Relaxed structures: V(110) on KMgF3(110) (cubic perovskite structure)

The metal film is strained to fit the substrate, and the learned potential PET-MAD placed it. DFT then relaxed the substrate's upper half and the film's two nearest planes, with the rest of the film rigid.

The interface (36 F, 12 K, 12 Mg and 56 V atoms), relaxed in r2SCAN+rVV10:
116
Lattice="-5.6033 7.9243 0 -5.6033 -7.9243 0 0 0 27.1647" pbc="T T F"
F -6.983 -5.945 5.5
F -6.983 -1.983 5.5
F -6.983 1.979 5.5
F -6.983 5.941 5.5
K -5.723 -3.965 6.448
K -5.723 -0.003 6.448
K -0.12 -0.003 6.448
K -5.723 3.96 6.448
F -2.992 -3.963 6.668
F -8.596 -0.001 6.668
F -2.992 -0.001 6.668
F -2.992 3.961 6.668
Mg -8.352 -1.983 6.76
Mg -2.749 -1.983 6.76
Mg -8.352 1.98 6.76
Mg -2.749 1.98 6.76
F -4.391 -5.944 7.838
F -4.391 -1.982 7.838
F -4.391 1.98 7.838
F -4.391 5.942 7.838
F -7.162 -1.981 8.272
F -1.559 -1.981 8.272
F -7.162 1.981 8.272
F -1.559 1.981 8.272
Mg -5.603 -5.943 9.455
F -5.603 -3.962 9.455
K -2.802 -3.962 9.455
Mg -5.603 -1.981 9.455
K -8.405 0 9.455
F -5.603 0 9.455
K -2.802 0 9.455
F 0 0 9.455
Mg -5.603 1.981 9.455
F -5.603 3.962 9.455
K -2.802 3.962 9.455
Mg -5.603 5.943 9.455
F -9.664 -1.992 10.659
F -4.131 -1.989 10.79
F -9.761 1.981 10.826
F -4.15 1.971 10.82
F -6.9 -5.944 10.983
F -6.887 -1.971 11.011
F -6.917 1.96 11.021
F -6.882 5.917 11.013
K -5.583 -3.941 12.134
F -2.807 -0.023 12.117
K -5.574 3.907 12.147
F -2.851 -3.98 12.165
Mg -8.426 -1.995 12.25
K -11.179 0.022 12.173
F -8.451 0.004 12.164
K -5.553 -0.021 12.204
F -2.809 3.932 12.161
Mg -2.784 -2.002 12.292
Mg -8.422 1.971 12.341
Mg -2.76 1.963 12.27
F -4.497 5.91 13.224
F -4.284 -2.094 13.666
F -4.462 -5.696 13.755
F -4.031 1.77 13.792
V -4.336 5.823 15.171
V -5.996 -5.564 15.307
V -3.343 -4.492 15.266
V -5.636 -2.542 15.305
V -7.819 -3.761 15.373
V -3.052 -1.607 15.37
V -7.538 -0.95 15.409
V -9.445 0.702 15.427
V -2.576 1.314 15.359
V -4.704 3.043 15.389
V -6.713 4.704 15.429
V -0.815 -0.43 15.455
V -5.227 0.25 15.544
V -7.078 1.92 15.477
V -5.726 -4.081 17.299
V -3.295 -2.975 17.321
V -9.293 2.13 17.334
V -6.109 -6.916 17.37
V -7.719 -2.394 17.384
V -5.344 -1.256 17.35
V -9.715 -0.701 17.379
V -2.896 -0.127 17.351
V -7.325 0.44 17.421
V -4.911 1.614 17.382
V -2.469 2.724 17.362
V -6.907 3.303 17.418
V -4.495 4.429 17.379
V -6.514 6.11 17.409
V -5.912 -5.506 19.458
V -3.511 -4.373 19.458
V -7.913 -3.807 19.458
V -5.512 -2.675 19.458
V -3.11 -1.543 19.458
V -7.513 -0.977 19.458
V -0.709 -0.411 19.458
V -5.112 0.155 19.458
V -9.514 0.721 19.458
V -2.71 1.287 19.458
V -7.113 1.853 19.458
V -4.711 2.985 19.458
V -6.713 4.683 19.458
V -4.311 5.815 19.458
V -6.112 -6.921 21.562
V -5.712 -4.09 21.562
V -3.311 -2.958 21.562
V -7.713 -2.392 21.562
V -5.312 -1.26 21.562
V -9.714 -0.694 21.562
V -2.91 -0.128 21.562
V -7.313 0.438 21.562
V -4.912 1.57 21.562
V -9.314 2.136 21.562
V -2.51 2.702 21.562
V -6.913 3.268 21.562
V -4.511 4.4 21.562
V -6.513 6.098 21.562

The strained film alone (56 V atoms), relaxed in r2SCAN+rVV10:
56
Lattice="-5.6033 7.9243 0 -5.6033 -7.9243 0 0 0 27.1647" pbc="T T F"
V -5.899 -5.501 15.418
V -3.497 -4.386 15.44
V -7.853 -3.809 15.43
V -5.51 -2.68 15.43
V -3.125 -1.545 15.423
V -7.527 -0.986 15.421
V -0.779 -0.405 15.423
V -5.168 0.173 15.428
V -9.5 0.712 15.432
V -2.667 1.275 15.418
V -7.096 1.864 15.418
V -4.702 2.996 15.427
V -6.732 4.689 15.414
V -4.327 5.813 15.424
V -6.114 -6.92 17.369
V -5.7 -4.09 17.37
V -3.312 -2.961 17.365
V -7.712 -2.392 17.372
V -5.32 -1.253 17.368
V -9.724 -0.699 17.36
V -2.918 -0.128 17.369
V -7.316 0.44 17.365
V -4.909 1.573 17.364
V -9.307 2.13 17.372
V -2.498 2.698 17.365
V -6.904 3.27 17.372
V -4.508 4.405 17.358
V -6.526 6.097 17.368
V -5.912 -5.506 19.458
V -3.511 -4.373 19.458
V -7.913 -3.807 19.458
V -5.512 -2.675 19.458
V -3.11 -1.543 19.458
V -7.513 -0.977 19.458
V -0.709 -0.411 19.458
V -5.112 0.155 19.458
V -9.514 0.721 19.458
V -2.71 1.287 19.458
V -7.113 1.853 19.458
V -4.711 2.985 19.458
V -6.713 4.683 19.458
V -4.311 5.815 19.458
V -6.112 -6.921 21.562
V -5.712 -4.09 21.562
V -3.311 -2.958 21.562
V -7.713 -2.392 21.562
V -5.312 -1.26 21.562
V -9.714 -0.694 21.562
V -2.91 -0.128 21.562
V -7.313 0.438 21.562
V -4.912 1.57 21.562
V -9.314 2.136 21.562
V -2.51 2.702 21.562
V -6.913 3.268 21.562
V -4.511 4.4 21.562
V -6.513 6.098 21.562

The substrate's slab alone (36 F, 12 K and 12 Mg atoms), relaxed in r2SCAN+rVV10:
60
Lattice="-5.6033 7.9243 0 -5.6033 -7.9243 0 0 0 27.1647" pbc="T T F"
F -6.983 -5.945 5.5
F -6.983 -1.983 5.5
F -6.983 1.979 5.5
F -6.983 5.941 5.5
K -5.723 -3.965 6.448
K -5.723 -0.003 6.448
K -0.12 -0.003 6.448
K -5.723 3.96 6.448
F -2.992 -3.963 6.668
F -8.596 -0.001 6.668
F -2.992 -0.001 6.668
F -2.992 3.961 6.668
Mg -8.352 -1.983 6.76
Mg -2.749 -1.983 6.76
Mg -8.352 1.98 6.76
Mg -2.749 1.98 6.76
F -4.391 -5.944 7.838
F -4.391 -1.982 7.838
F -4.391 1.98 7.838
F -4.391 5.942 7.838
F -7.162 -1.981 8.272
F -1.559 -1.981 8.272
F -7.162 1.981 8.272
F -1.559 1.981 8.272
Mg -5.603 -5.943 9.455
F -5.603 -3.962 9.455
K -2.802 -3.962 9.455
Mg -5.603 -1.981 9.455
K -8.405 0 9.455
F -5.603 0 9.455
K -2.802 0 9.455
F 0 0 9.455
Mg -5.603 1.981 9.455
F -5.603 3.962 9.455
K -2.802 3.962 9.455
Mg -5.603 5.943 9.455
F -9.648 -1.981 10.638
F -4.044 -1.981 10.638
F -9.648 1.981 10.638
F -4.044 1.981 10.638
F -6.817 -5.944 11.072
F -6.817 -1.982 11.072
F -6.817 1.98 11.072
F -6.817 5.942 11.072
F -8.216 -3.963 12.241
Mg -8.46 -1.982 12.15
Mg -2.856 -1.982 12.15
F -8.216 -0.001 12.241
F -2.613 -0.001 12.241
Mg -8.46 1.98 12.15
Mg -2.856 1.98 12.15
F -8.216 3.961 12.241
K -5.484 -3.964 12.459
K -11.087 -0.002 12.459
K -5.484 -0.002 12.459
K -5.484 3.96 12.459
F -4.225 -5.945 13.409
F -4.225 -1.983 13.409
F -4.225 1.979 13.409
F -4.225 5.942 13.409

The strained film alone (56 V atoms), relaxed in r2SCAN+rVV10:
56
Lattice="-5.6033 7.9243 0 -5.6033 -7.9243 0 0 0 27.1647" pbc="T T F"
V -5.871 -5.603 15.879
V -3.469 -4.471 15.879
V -7.872 -3.905 15.879
V -5.47 -2.773 15.879
V -3.069 -1.641 15.879
V -7.472 -1.075 15.879
V -0.667 -0.509 15.879
V -5.07 0.057 15.879
V -9.473 0.623 15.879
V -2.669 1.189 15.879
V -7.071 1.755 15.879
V -4.67 2.887 15.879
V -6.671 4.585 15.879
V -4.27 5.717 15.879
V -6.071 -7.016 17.825
V -5.671 -4.186 17.825
V -3.269 -3.054 17.825
V -7.672 -2.488 17.825
V -5.27 -1.356 17.825
V -9.673 -0.79 17.825
V -2.869 -0.224 17.825
V -7.271 0.342 17.825
V -4.87 1.474 17.825
V -9.273 2.04 17.825
V -2.469 2.606 17.825
V -6.871 3.172 17.825
V -4.47 4.304 17.825
V -6.471 6.002 17.825
V -5.869 -5.6 19.906
V -3.468 -4.468 19.906
V -7.87 -3.901 19.906
V -5.469 -2.769 19.906
V -3.067 -1.637 19.906
V -7.47 -1.071 19.906
V -0.666 -0.505 19.906
V -5.069 0.061 19.906
V -9.471 0.627 19.906
V -2.667 1.193 19.906
V -7.07 1.759 19.906
V -4.668 2.891 19.906
V -6.67 4.589 19.906
V -4.268 5.721 19.906
V -6.069 -7.015 22.01
V -5.669 -4.185 22.01
V -3.268 -3.052 22.01
V -7.67 -2.486 22.01
V -5.269 -1.354 22.01
V -9.671 -0.788 22.01
V -2.867 -0.222 22.01
V -7.27 0.344 22.01
V -4.869 1.476 22.01
V -9.271 2.042 22.01
V -2.467 2.608 22.01
V -6.87 3.174 22.01
V -4.468 4.306 22.01
V -6.47 6.004 22.01
